Relaxed surfaces of RbNaGe2O5 (P21)

Miller indices refer to the conventional cell with roughly a = 8.7 Å, b = 5.1 Å, c = 6.7 Å, beta = 91.6°. A slab's termination, or an adsorbate's site, needn't be the most stable one. Unless it was free, the lattice is the bulk crystal's, which may come from another functional.

A (001) slab (8 Ge, 4 Na, 20 O and 4 Rb atoms), relaxed in r2SCAN:
36
Lattice="5.0031 0 0 0 8.7004 0 0 0 29.7117" pbc="T T F"
Rb 1.22 3.398 8.736
Na 3.567 0.807 9.033
O 1.285 0.374 9.081
O 3.676 2.964 9.703
O 1.252 6.561 10.604
Ge 0.974 8.309 10.573
O 4.238 8.556 10.931
Ge 3.983 3.497 11.298
O 0.712 3.908 11.422
O 3.204 4.959 11.887
O 1.729 0.338 12.013
Ge 1.486 5.423 11.956
Ge 3.467 0.519 12.379
O 3.742 2.265 12.564
O 1.121 5.873 13.55
O 3.797 8.453 13.851
Na 1.092 8.05 14.025
Rb 1.148 3.113 14.666
Rb 3.65 5.94 15.046
Na 3.593 1.003 15.686
O 1.296 0.6 15.861
O 3.623 3.18 16.162
O 1.24 6.788 17.148
Ge 0.966 8.533 17.333
O 4.23 0.014 17.699
Ge 3.987 3.63 17.756
O 0.702 4.094 17.825
O 3.213 5.144 18.29
Ge 1.481 5.556 18.414
O 1.737 0.497 18.78
Ge 3.475 0.744 19.139
O 3.754 2.492 19.108
O 1.174 6.089 20.008
O 3.786 8.679 20.63
Na 1.065 8.246 20.678
Rb 3.722 5.655 20.976

A (001) slab (8 Ge, 4 Na, 20 O and 4 Rb atoms), relaxed in r2SCAN:
36
Lattice="5.0031 0 0 0 8.7004 0 0 0 28.7724" pbc="T T F"
Na 3.268 1.375 8.544
O 1.556 8.633 8.532
Rb 3.457 6.18 8.636
O 3.731 3.407 9.168
Ge 0.987 8.287 10.084
O 4.272 0.072 10.288
O 1.028 6.516 10.297
Ge 4.029 3.641 10.816
O 0.734 3.887 11.23
O 3.236 5.127 11.419
O 1.759 0.319 11.501
Ge 1.49 5.424 11.642
Ge 3.497 0.612 11.809
O 3.607 2.361 11.984
O 1.211 5.914 13.24
O 3.906 8.552 13.265
Na 1.159 8.109 13.559
Rb 1.211 3.04 14.149
Rb 3.712 6.013 14.623
Na 3.661 0.944 15.214
O 1.405 0.501 15.507
O 3.713 3.138 15.532
O 1.105 6.692 16.788
Ge 0.996 8.441 16.964
Ge 3.991 3.629 17.131
O 4.261 0.033 17.271
O 0.734 3.925 17.354
O 3.236 5.166 17.542
Ge 1.527 5.412 17.956
O 1.771 0.28 18.485
O 3.529 2.537 18.476
Ge 3.489 0.766 18.688
O 1.229 5.646 19.605
Rb 0.955 2.873 20.136
O 4.057 0.42 20.241
Na 0.767 7.678 20.229
